Relaxed surfaces of Al2O3 (Pbcn)

Miller indices refer to the conventional cell with roughly a = 7.0 Å, b = 4.8 Å, c = 4.9 Å. A slab's termination, or an adsorbate's site, needn't be the most stable one. Unless it was free, the lattice is the bulk crystal's, which may come from another functional.

A (100) slab (16 Al and 24 O atoms), relaxed in r2SCAN:
40
Lattice="4.798 0 0 0 4.9388 0 0 0 26.6105" pbc="T T F"
O 2.829 0.65 7.042
O 1.969 3.119 7.042
Al 3.476 2.277 7.413
Al 1.322 4.747 7.413
O 0.247 1.205 7.913
O 4.551 3.674 7.913
Al 3.609 0.117 8.747
Al 1.189 2.587 8.747
O 2.929 1.976 9.185
O 1.869 4.446 9.185
O 0.518 1.946 10.427
O 4.28 4.416 10.427
Al 1.198 0.144 10.796
Al 3.6 2.613 10.796
O 2.636 1.231 11.575
O 2.162 3.7 11.575
Al 1.222 2.307 12.317
Al 3.576 4.776 12.317
O 0.5 0.494 12.618
O 4.298 2.963 12.618
O 2.899 0.494 13.993
O 1.899 2.963 13.993
Al 3.621 2.307 14.293
Al 1.177 4.776 14.293
O 0.237 1.231 15.036
O 4.561 3.7 15.036
Al 3.597 0.144 15.815
Al 1.201 2.613 15.815
O 2.917 1.946 16.184
O 1.881 4.416 16.184
O 0.53 1.976 17.426
O 4.268 4.446 17.426
Al 1.21 0.117 17.864
Al 3.588 2.587 17.864
O 2.646 1.205 18.697
O 2.152 3.674 18.697
Al 1.077 2.277 19.198
Al 3.721 4.747 19.198
O 0.43 0.65 19.568
O 4.368 3.119 19.568

A (210) slab (32 Al and 48 O atoms), relaxed in r2SCAN:
80
Lattice="4.9388 0 0 0 11.8887 0 0 0 26.1857" pbc="T T F"
O 0.182 6.734 7.226
O 0.106 9.794 7.16
Al 0.052 8.272 7.95
O 0.915 3.774 8.001
O 3.471 4.26 7.97
Al 4.845 5.269 8.02
Al 4.732 11.112 8.248
O 2.967 1.903 8.412
Al 4.568 2.602 8.37
O 0.494 0.91 8.648
O 2.97 11.034 8.711
Al 2.308 3.546 9.076
O 3.666 8.261 9.257
Al 2.302 0.692 9.504
O 1.288 7.885 9.466
Al 2.301 9.588 9.559
O 0.589 10.267 9.591
O 4.361 5.954 9.799
Al 2.661 6.704 9.774
O 4.523 3.144 10.168
O 1.838 5.125 10.153
O 1.933 2.412 10.64
O 3.726 0.433 10.838
Al 4.865 7.639 10.771
Al 0.182 1.647 10.976
Al 0.136 4.718 10.981
O 1.245 0.113 11.141
O 3.017 9.936 11.24
Al 4.832 10.716 11.168
O 2.943 7.238 11.546
O 0.547 9.066 11.814
O 0.515 6.433 12.105
O 3.679 4.485 12.178
Al 2.634 2.876 12.299
Al 2.647 11.672 12.254
Al 2.287 5.678 12.387
O 1.235 4.098 12.482
Al 2.305 8.793 12.521
O 4.438 2.116 12.661
O 4.468 11.228 12.985
O 1.999 1.337 13.2
O 1.969 10.449 13.525
Al 4.775 3.772 13.665
O 3.705 8.467 13.704
Al 4.756 6.887 13.798
Al 0.178 0.893 13.931
Al 0.164 9.689 13.887
O 1.21 8.08 14.008
O 2.985 6.132 14.081
O 3.016 3.499 14.371
O 0.473 5.327 14.64
O 0.548 2.629 14.946
O 3.715 0.563 15.044
Al 2.363 1.849 15.018
Al 2.605 7.846 15.205
Al 2.652 10.918 15.209
O 1.256 0.243 15.348
Al 2.396 4.926 15.414
O 4.402 10.153 15.546
O 4.307 7.439 16.032
O 2.054 9.42 16.018
Al 0.192 5.861 16.412
O 1.891 6.611 16.387
O 3.059 2.297 16.595
Al 4.77 2.976 16.627
O 3.758 4.679 16.72
Al 4.772 11.872 16.682
O 1.196 4.304 16.928
Al 4.777 9.019 17.11
O 0.5 1.531 17.475
O 2.964 11.654 17.538
Al 2.099 9.962 17.815
O 0.498 10.661 17.774
Al 2.262 1.453 17.938
Al 2.522 4.293 18.236
Al 2.376 7.295 18.166
O 1.001 8.305 18.216
O 3.384 8.791 18.185
O 2.575 2.771 19.025
O 2.652 5.831 18.96

A (211) slab (40 Al and 60 O atoms), relaxed in r2SCAN:
100
Lattice="6.8857 0 0 -0.1991 9.8301 0 0 0 26.121" pbc="T T F"
O 6.822 2.554 7.014
O 6.137 5.774 7.336
O 1.835 7.287 7.261
O 5.287 0.252 7.36
O 4.231 4.302 7.457
O 2.672 2.142 7.629
Al 6.044 3.917 7.743
Al 0.987 1.54 7.916
Al 4.266 1.403 8.101
Al 0.783 6.218 8.101
Al 2.702 3.926 8.249
Al 4.537 5.974 8.242
Al 2.511 8.485 8.298
Al 5.921 8.885 8.296
O 0.846 9.562 8.252
O 4.362 7.849 8.473
O 0.894 4.372 8.611
O 2.908 5.689 9.04
O 5.24 2.519 9.161
O -0.059 7.373 9.332
O 3.452 0.316 9.379
O 5.361 5.103 9.717
O 0.86 1.879 9.807
O 2.846 3.307 9.932
O 2.328 8.007 10.096
O 5.811 9.56 10.068
Al 1.049 3.728 10.494
Al 0.681 8.742 10.475
Al 4.102 8.771 10.46
Al 2.598 1.552 10.63
Al 6.056 1.565 10.596
Al 4.548 3.703 10.581
Al 2.741 6.278 10.741
Al 6.146 6.329 10.783
O 1.042 5.536 11.034
O 4.476 7.084 11.088
O 4.277 1.859 11.334
O 6.31 3.349 11.374
O 1.855 0.113 11.581
O 3.561 4.85 11.8
O -0.017 7.797 11.881
O 1.887 2.654 12.092
O 6.375 0.902 12.307
O 4.149 9.279 12.286
O 5.937 5.602 12.583
O 2.466 7.101 12.574
Al 0.807 6.322 12.93
Al 4.265 6.341 12.918
Al 4.601 1.275 13.036
Al 1.145 1.259 13.053
Al 2.484 8.938 13.085
Al 5.94 8.954 13.068
Al 2.819 3.873 13.203
Al 6.278 3.892 13.191
O 4.619 3.112 13.547
O 1.148 4.611 13.538
O 2.936 0.935 13.835
O 0.709 9.311 13.814
O 5.198 7.559 14.029
O 0.216 2.416 14.24
O 3.523 5.363 14.321
O 5.429 0.27 14.54
O 0.775 6.864 14.747
O 2.808 8.354 14.787
O 2.609 3.129 15.033
O 6.043 4.678 15.087
Al 0.939 3.884 15.339
Al 4.344 3.935 15.38
Al 2.537 6.511 15.54
Al 1.029 8.648 15.525
Al 4.486 8.662 15.491
Al 6.404 1.471 15.646
Al 6.036 6.485 15.627
Al 2.983 1.442 15.661
O 4.757 2.207 16.025
O 1.274 0.654 16.053
O 4.239 6.906 16.189
O 6.225 8.334 16.314
O 1.723 5.111 16.404
O 3.832 0.068 16.742
O 0.258 2.841 16.789
O 1.845 7.694 16.96
O 4.177 4.525 17.081
O 6.19 5.841 17.51
O 2.723 2.364 17.648
Al 1.164 1.329 17.825
Al 4.574 1.729 17.823
O 6.238 0.651 17.869
Al 2.548 4.24 17.879
Al 4.383 6.287 17.872
Al 6.302 3.995 18.02
Al 2.819 8.811 18.02
Al 6.097 8.673 18.205
Al 1.041 6.296 18.378
O 4.413 8.071 18.492
O 2.854 5.911 18.664
O 1.996 0.131 18.761
O 0.947 4.439 18.785
O 5.25 2.926 18.86
O 0.263 7.66 19.107

A (001) slab (48 Al and 72 O atoms), relaxed in r2SCAN:
120
Lattice="7.0183 0 0 0 9.5961 0 0 0 28.7365" pbc="T T F"
O 3.029 7.108 6.758
O 0.842 4.93 6.902
O 5.019 5.259 7.527
O 6.164 7.665 7.512
O 4.374 0.138 7.607
O 1.475 1.942 7.65
Al 2.348 5.795 7.656
Al 4.301 7.836 7.702
O 5.844 2.658 7.833
Al 0.546 3.4 7.808
Al 6.589 5.884 7.803
Al 2.824 0.973 8.079
Al 0.614 8.344 8.327
Al 4.557 3.852 8.396
O 2.77 4.268 8.574
Al 5.465 1.105 8.71
O 1.068 6.661 8.714
O 2.161 9.096 8.748
O 6.871 0.014 9.313
O 3.706 2.015 9.273
O 0.081 4.477 9.297
O 3.639 7.097 9.297
O 4.674 4.319 10.193
O 5.978 6.757 10.287
O 4.624 9.273 10.298
O 5.922 1.938 10.354
Al 2.781 3.694 10.404
Al 0.718 6.055 10.449
Al 2.864 8.443 10.382
Al 0.698 1.173 10.631
Al 4.309 6.103 10.657
Al 6.331 3.664 10.774
Al 6.162 8.443 10.894
Al 4.235 1.287 10.982
O 1.134 2.904 10.975
O 2.451 5.388 11.057
O 1.077 7.816 11.093
O 2.403 0.577 11.179
O 6.977 0.252 11.947
O 3.494 2.723 11.86
O 0.057 5.034 11.858
O 3.517 7.502 11.854
O 4.605 5.374 12.617
O 4.562 0.607 12.732
O 5.96 2.976 12.679
O 5.924 7.783 12.701
Al 2.781 6.07 12.902
Al 2.715 1.272 13.035
Al 0.768 3.68 13.011
Al 0.785 8.46 12.968
Al 6.251 6.034 13.226
Al 6.236 1.259 13.35
Al 4.285 3.664 13.258
Al 4.245 8.445 13.292
O 1.075 1.953 13.603
O 2.435 4.351 13.584
O 1.088 6.734 13.574
O 2.42 9.14 13.648
O 3.515 7.037 14.349
O 3.504 2.239 14.388
O 7.007 4.646 14.353
O 0.011 9.444 14.383
O 4.598 4.342 15.089
O 5.943 6.751 15.134
O 5.931 1.936 15.163
O 4.584 9.149 15.153
Al 2.774 3.647 15.445
Al 0.782 6.057 15.387
Al 0.767 1.236 15.51
Al 2.734 8.462 15.478
Al 4.304 6.07 15.701
Al 6.25 8.478 15.725
Al 4.237 1.272 15.835
Al 6.233 3.662 15.769
O 1.095 2.985 16.035
O 2.456 5.405 16.004
O 2.413 0.576 16.12
O 1.059 7.774 16.058
O 0.042 5.05 16.79
O 6.961 0.236 16.878
O 3.501 2.704 16.883
O 3.524 7.521 16.876
O 5.941 3.017 17.644
O 4.615 5.375 17.557
O 4.567 0.59 17.68
Al 0.857 3.645 17.842
Al 2.783 6.085 17.755
O 5.884 7.702 17.762
Al 0.687 8.462 17.962
Al 2.709 1.305 18.08
Al 6.321 5.971 18.105
Al 6.3 1.257 18.287
Al 4.238 8.492 18.332
O 1.04 1.959 18.45
Al 4.154 3.645 18.355
O 2.394 4.475 18.438
O 1.097 6.736 18.383
O 2.344 9.117 18.543
O 3.38 2.299 19.439
O 0.148 4.812 19.423
O 6.937 9.275 19.439
O 3.313 6.813 19.463
O 5.95 1.863 20.023
O 4.857 4.298 19.989
Al 1.553 5.903 20.027
O 4.248 9.066 20.163
Al 2.461 8.65 20.341
Al 6.404 3.546 20.409
Al 4.195 5.771 20.657
Al 0.429 1.085 20.934
O 1.175 7.456 20.904
Al 6.473 8.198 20.929
Al 2.717 3.038 21.034
Al 4.671 0.997 21.08
O 2.644 4.936 21.129
O 5.544 6.74 21.086
O 2 0.46 21.21
O 0.854 2.867 21.225
O 6.177 0.132 21.835
O 3.989 2.31 21.978

A (201) slab (64 Al and 96 O atoms), relaxed in r2SCAN:
160
Lattice="9.5961 0 0 0 12.1171 0 0 0 25.8766" pbc="T T F"
O 1.133 10.218 6.859
O 6.348 1.63 7.133
O 9.021 2.169 7.548
Al 7.425 2.908 7.548
O 5.121 7.004 7.602
O 0.281 7.203 7.609
O 1.99 1.048 7.77
O 7.543 4.731 7.774
Al 1.277 8.785 7.78
Al 1.154 11.592 7.853
O 2.868 5.508 8.062
O 3.041 8.806 8.125
O 7.705 9.072 8.071
Al 5.732 0.481 8.236
Al 1.033 2.478 8.216
Al 6.15 8.321 8.241
Al 6.068 5.611 8.261
O 4.163 11.818 8.33
Al 1.168 5.892 8.482
O 9.101 11.823 8.45
Al 3.536 7.148 8.713
O 0.508 4.198 8.766
O 5.225 4.159 8.797
Al 8.668 7.716 8.971
Al 3.33 1.161 9.141
O 2.634 2.926 9.195
Al 8.48 1.184 9.28
O 6.906 6.993 9.257
O 0.241 9.142 9.29
O 5.232 9.284 9.303
Al 3.64 10.209 9.324
Al 8.348 10.397 9.304
O 6.817 11.647 9.315
O 7.504 2.811 9.387
Al 3.57 4.481 9.418
Al 8.42 4.486 9.518
O 1.91 7.146 9.548
O 1.938 11.159 9.518
O 5.211 1.564 9.706
O 0.536 1.753 9.911
O 9.232 6.202 10.013
O 4.416 6.225 10.142
Al 5.946 3.309 10.364
Al 1.249 3.389 10.671
O 6.98 4.964 10.665
O 7.648 9.224 10.721
O 2.171 4.963 10.757
O 2.928 9.231 10.808
Al 1.202 9.74 10.782
O 4.638 11.078 10.812
Al 1.186 0.223 10.914
Al 6.005 0.279 10.877
O 2.885 0.985 10.943
Al 5.927 9.716 10.928
O 9.372 11.071 10.853
O 7.745 0.995 11.044
Al 6.044 6.583 10.971
O 4.279 3.716 11.14
Al 1.238 6.631 11.071
O 9.113 3.806 11.209
O 5.317 8.213 11.77
O 0.488 8.266 11.759
Al 3.599 5.406 11.97
Al 8.361 5.383 12.022
O 5.027 0.96 12.248
Al 3.614 2.276 12.193
Al 8.387 2.283 12.24
O 2.662 6.998 12.229
O 7.486 7.015 12.153
O 1.868 11.104 12.201
O 6.688 11.083 12.168
Al 3.611 11.723 12.215
O 0.241 0.966 12.293
O 1.887 2.988 12.343
O 6.673 3.001 12.256
Al 3.571 8.567 12.33
Al 8.382 8.637 12.346
Al 8.427 11.777 12.303
O 0.471 5.809 12.623
O 5.326 5.779 12.585
O 4.327 10.256 13.254
O 9.068 10.286 13.292
O 2.911 0.96 13.533
Al 6.012 7.428 13.531
Al 1.227 7.498 13.547
O 7.721 0.947 13.62
Al 6.008 1.665 13.637
O 4.557 2.982 13.584
O 9.367 2.987 13.629
Al 5.967 4.288 13.573
O 2.136 9.067 13.648
Al 1.184 1.672 13.683
Al 1.187 4.342 13.662
O 2.93 4.961 13.675
O 7.706 4.982 13.709
O 6.908 9.05 13.724
Al 1.199 10.659 13.906
Al 6.034 10.682 13.855
O 4.31 7.799 14.118
O 9.077 7.852 14.106
O 5.281 0.142 14.668
O 0.519 0.232 14.737
O 6.649 2.953 14.832
Al 3.56 9.434 14.805
O 1.913 2.963 14.933
Al 8.467 6.349 14.948
Al 8.35 9.482 14.906
Al 3.612 3.725 14.963
Al 8.39 3.669 14.999
O 5.022 4.994 15.023
O 0.16 4.987 15.064
Al 3.596 6.325 15.095
O 1.87 6.834 15.069
O 2.627 11.102 15.119
Al 3.549 0.559 15.206
O 6.746 6.841 15.156
O 7.414 11.101 15.212
Al 8.448 0.639 15.513
O 0.382 9.84 15.735
O 5.162 9.863 15.864
O 4.262 2.195 15.965
O 9.183 2.384 16.171
O 2.888 8.919 16.329
O 2.86 4.906 16.359
Al 5.974 11.579 16.359
O 6.891 1.137 16.489
Al 1.228 11.584 16.459
Al 5.914 2.764 16.597
O 7.577 4.418 16.562
Al 6.047 5.668 16.572
Al 1.158 5.856 16.553
O 9.162 6.781 16.574
O 4.557 6.923 16.587
O 7.488 9.072 16.62
O 2.164 1.022 16.681
Al 1.468 2.787 16.736
Al 5.726 8.349 16.906
O 4.29 11.867 17.11
O 9.169 11.906 17.08
Al 1.262 8.917 17.163
O 5.293 4.242 17.426
Al 3.63 10.173 17.395
O 0.635 4.247 17.546
Al 8.663 3.467 17.641
Al 8.244 7.744 17.635
Al 8.326 10.454 17.616
Al 3.765 1.47 17.661
O 6.689 6.993 17.806
O 1.758 7.259 17.752
O 1.93 10.557 17.814
Al 3.644 4.473 18.024
O 2.808 2.9 18.107
Al 3.521 7.28 18.097
O 6.851 11.335 18.103
Al 6.969 1.04 18.329
O 5.373 1.779 18.328
O 4.517 8.862 18.267
O 9.273 9.061 18.274
O 8.046 2.318 18.744
O 3.665 5.847 19.017
